Relaxed structures: I4/mmm OsAl2(001) on P63mc ZnO(10-10)

5 cells of OsAl2(001) on 3 of ZnO(10-10), with [010] along [1-210]; the film is strained by +2.6% and −0.9% in the plane and −0.4% along its normal. The learned potential PET-MAD placed the film on the substrate, for up to three pairs of terminations. DFT then relaxed up to 6 Å on each side of the interface, with the rest of the substrate held and the rest of the film rigid, and the same atoms of each slab alone.

The interface (60 Al, 48 O, 30 Os and 48 Zn atoms), relaxed in r2SCAN+rVV10:
186
Lattice="3.232 0 0 0 15.6056 0 0 0 60.48" pbc="T T F"
O 1.613 3.217 7.364
O 1.613 8.418 7.364
O 1.613 13.62 7.364
Zn 1.609 5.027 7.688
Zn 1.609 10.229 7.688
Zn 1.609 15.431 7.688
Zn 3.229 2.608 8.166
Zn 3.229 7.809 8.166
Zn 3.229 13.011 8.166
O 3.225 0.644 8.293
O 3.225 5.846 8.293
O 3.225 11.047 8.293
O 3.231 3.235 10.123
O 3.231 8.436 10.123
O 3.231 13.638 10.123
Zn 3.231 5.194 10.195
Zn 3.231 10.396 10.195
Zn 3.231 15.598 10.195
Zn 1.615 2.624 11.04
Zn 1.615 7.826 11.04
Zn 1.615 13.028 11.04
O 1.615 0.644 11.072
O 1.615 5.846 11.072
O 1.615 11.048 11.072
Zn 1.616 0.002 12.926
O 1.616 3.228 12.926
Zn 1.616 5.204 12.926
O 1.616 8.43 12.926
Zn 1.616 10.406 12.926
O 1.616 13.632 12.926
O 0 0.627 13.859
Zn 0 2.603 13.859
O 0 5.829 13.859
Zn 0 7.805 13.859
O 0 11.031 13.859
Zn 0 13.007 13.859
Zn 0 0.002 15.725
O 0 3.228 15.725
Zn 0 5.204 15.725
O 0 8.43 15.725
Zn 0 10.406 15.725
O 0 13.632 15.725
O 1.616 0.627 16.658
Zn 1.616 2.603 16.658
O 1.616 5.829 16.658
Zn 1.616 7.805 16.658
O 1.616 11.031 16.658
Zn 1.616 13.007 16.658
Zn 1.616 0.002 18.524
O 1.616 3.228 18.524
Zn 1.616 5.204 18.524
O 1.616 8.43 18.524
Zn 1.616 10.406 18.524
O 1.616 13.632 18.524
O 0 0.627 19.457
Zn 0 2.603 19.457
O 0 5.829 19.457
Zn 0 7.805 19.457
O 0 11.031 19.457
Zn 0 13.007 19.457
Zn 0 0.002 21.323
O 0 3.228 21.323
Zn 0 5.204 21.323
O 0 8.43 21.323
Zn 0 10.406 21.323
O 0 13.632 21.323
O 1.616 0.627 22.256
Zn 1.616 2.603 22.256
O 1.616 5.829 22.256
Zn 1.616 7.805 22.256
O 1.616 11.031 22.256
Zn 1.616 13.007 22.256
O 1.621 3.205 24.119
Zn 1.616 5.164 24.091
O 1.614 8.485 24.077
Zn 1.613 10.459 24.148
O 1.613 13.625 24.116
Zn 1.615 15.603 24.138
Zn 3.23 7.811 24.918
Zn 0.005 2.548 25.028
O 0 5.837 25.012
Zn 3.229 13.023 25.046
O 3.23 0.586 25.122
O 3.228 11.037 25.156
O 0.02 3.233 26.847
Zn 0 5.192 26.828
O 3.226 8.348 26.788
O 3.226 13.705 26.886
Zn 3.223 10.319 27.001
Zn 3.227 0.099 27.05
Zn 1.611 7.715 27.708
Zn 1.61 13.049 27.812
Zn 1.639 2.929 27.907
O 1.615 5.505 27.914
O 1.611 0.881 27.96
O 1.607 10.997 27.993
Al 1.604 5.032 29.696
Al 1.598 1.192 29.76
Al 1.601 10.891 29.835
Al 1.597 7.944 30.073
Al 1.597 14.009 30.067
Os 3.209 3.14 30.931
Os 3.215 6.288 31.355
Os 3.214 9.444 31.399
Os 3.214 12.465 31.391
Os 3.214 15.594 31.367
Al 1.597 1.689 32.427
Al 1.597 4.595 32.401
Al 1.598 10.954 32.637
Al 1.599 7.841 32.659
Al 1.598 14.048 32.663
Al 3.214 0.084 34.017
Al 3.213 3.149 34.046
Al 3.214 6.198 34.01
Al 3.214 9.396 34.071
Al 3.214 12.496 34.074
Os 1.598 1.584 35.389
Os 1.598 4.705 35.389
Os 1.598 7.826 35.389
Os 1.598 10.947 35.389
Os 1.598 14.068 35.389
Al 3.214 0.023 36.725
Al 3.214 3.144 36.725
Al 3.214 6.265 36.725
Al 3.214 9.386 36.725
Al 3.214 12.507 36.725
Al 1.598 1.583 38.179
Al 1.598 4.705 38.179
Al 1.598 7.826 38.179
Al 1.598 10.947 38.179
Al 1.598 14.068 38.179
Os 3.214 0.023 39.516
Os 3.214 3.144 39.516
Os 3.214 6.265 39.516
Os 3.214 9.386 39.516
Os 3.214 12.508 39.516
Al 1.598 1.583 40.852
Al 1.598 4.705 40.852
Al 1.598 7.826 40.852
Al 1.598 10.947 40.852
Al 1.598 14.068 40.852
Al 3.214 0.023 42.306
Al 3.214 3.144 42.306
Al 3.214 6.265 42.306
Al 3.214 9.386 42.306
Al 3.214 12.507 42.306
Os 1.598 1.584 43.642
Os 1.598 4.705 43.642
Os 1.598 7.826 43.642
Os 1.598 10.947 43.642
Os 1.598 14.068 43.642
Al 3.214 0.023 44.979
Al 3.214 3.144 44.979
Al 3.214 6.265 44.979
Al 3.214 9.386 44.979
Al 3.214 12.507 44.979
Al 1.598 1.583 46.433
Al 1.598 4.705 46.433
Al 1.598 7.826 46.433
Al 1.598 10.947 46.433
Al 1.598 14.068 46.433
Os 3.214 0.023 47.769
Os 3.214 3.144 47.769
Os 3.214 6.265 47.769
Os 3.214 9.386 47.769
Os 3.214 12.508 47.769
Al 1.6 1.585 49.071
Al 1.6 4.706 49.071
Al 1.6 7.827 49.071
Al 1.6 10.948 49.071
Al 1.6 14.069 49.071
Al 3.217 0.024 50.527
Al 3.217 3.145 50.527
Al 3.217 6.266 50.527
Al 3.217 9.387 50.527
Al 3.217 12.508 50.527
Os 1.601 1.584 51.848
Os 1.601 4.705 51.848
Os 1.601 7.826 51.848
Os 1.601 10.947 51.848
Os 1.601 14.068 51.848
Al 3.219 0.025 53.149
Al 3.219 3.146 53.149
Al 3.219 6.267 53.149
Al 3.219 9.388 53.149
Al 3.219 12.509 53.149

The strained slab of I4/mmm OsAl2(001) alone (60 Al and 30 Os atoms), relaxed in r2SCAN+rVV10:
90
Lattice="3.232 0 0 0 15.6056 0 0 0 38.4" pbc="T T F"
Al 1.593 1.551 7.594
Al 1.593 4.672 7.594
Al 1.593 7.793 7.593
Al 1.593 10.914 7.593
Al 1.593 14.036 7.593
Os 3.209 3.112 8.929
Os 3.209 6.233 8.928
Os 3.209 9.354 8.928
Os 3.209 12.475 8.928
Os 3.209 15.596 8.929
Al 1.593 1.551 10.232
Al 1.593 4.672 10.232
Al 1.593 7.793 10.232
Al 1.593 10.915 10.232
Al 1.593 14.036 10.232
Al 3.209 3.112 11.677
Al 3.209 6.233 11.677
Al 3.209 9.354 11.677
Al 3.209 12.475 11.677
Al 3.209 15.596 11.677
Os 1.593 1.551 13.009
Os 1.593 4.672 13.009
Os 1.593 7.793 13.009
Os 1.593 10.915 13.009
Os 1.593 14.036 13.009
Al 3.209 3.112 14.345
Al 3.209 6.233 14.345
Al 3.209 9.354 14.345
Al 3.209 12.475 14.345
Al 3.209 15.596 14.345
Al 1.593 1.551 15.799
Al 1.593 4.672 15.799
Al 1.593 7.793 15.799
Al 1.593 10.915 15.799
Al 1.593 14.036 15.799
Os 3.209 3.112 17.136
Os 3.209 6.233 17.136
Os 3.209 9.354 17.136
Os 3.209 12.475 17.136
Os 3.209 15.596 17.136
Al 1.593 1.551 18.472
Al 1.593 4.672 18.472
Al 1.593 7.793 18.472
Al 1.593 10.915 18.472
Al 1.593 14.036 18.472
Al 3.209 3.112 19.926
Al 3.209 6.233 19.926
Al 3.209 9.354 19.926
Al 3.209 12.475 19.926
Al 3.209 15.596 19.926
Os 1.593 1.551 21.262
Os 1.593 4.672 21.262
Os 1.593 7.793 21.262
Os 1.593 10.915 21.262
Os 1.593 14.036 21.262
Al 3.209 3.112 22.599
Al 3.209 6.233 22.599
Al 3.209 9.354 22.599
Al 3.209 12.475 22.599
Al 3.209 15.596 22.599
Al 1.593 1.551 24.053
Al 1.593 4.672 24.053
Al 1.593 7.793 24.053
Al 1.593 10.915 24.053
Al 1.593 14.036 24.053
Os 3.209 3.112 25.389
Os 3.209 6.233 25.389
Os 3.209 9.354 25.389
Os 3.209 12.475 25.389
Os 3.209 15.596 25.389
Al 1.595 1.552 26.691
Al 1.595 4.673 26.691
Al 1.595 7.794 26.691
Al 1.595 10.915 26.691
Al 1.595 14.037 26.691
Al 3.212 3.113 28.147
Al 3.212 6.234 28.147
Al 3.212 9.355 28.147
Al 3.212 12.476 28.147
Al 3.212 15.597 28.147
Os 1.597 1.551 29.468
Os 1.597 4.673 29.468
Os 1.597 7.794 29.468
Os 1.597 10.915 29.468
Os 1.597 14.036 29.468
Al 3.214 3.114 30.769
Al 3.214 6.235 30.769
Al 3.214 9.356 30.769
Al 3.214 12.477 30.769
Al 3.214 15.598 30.769
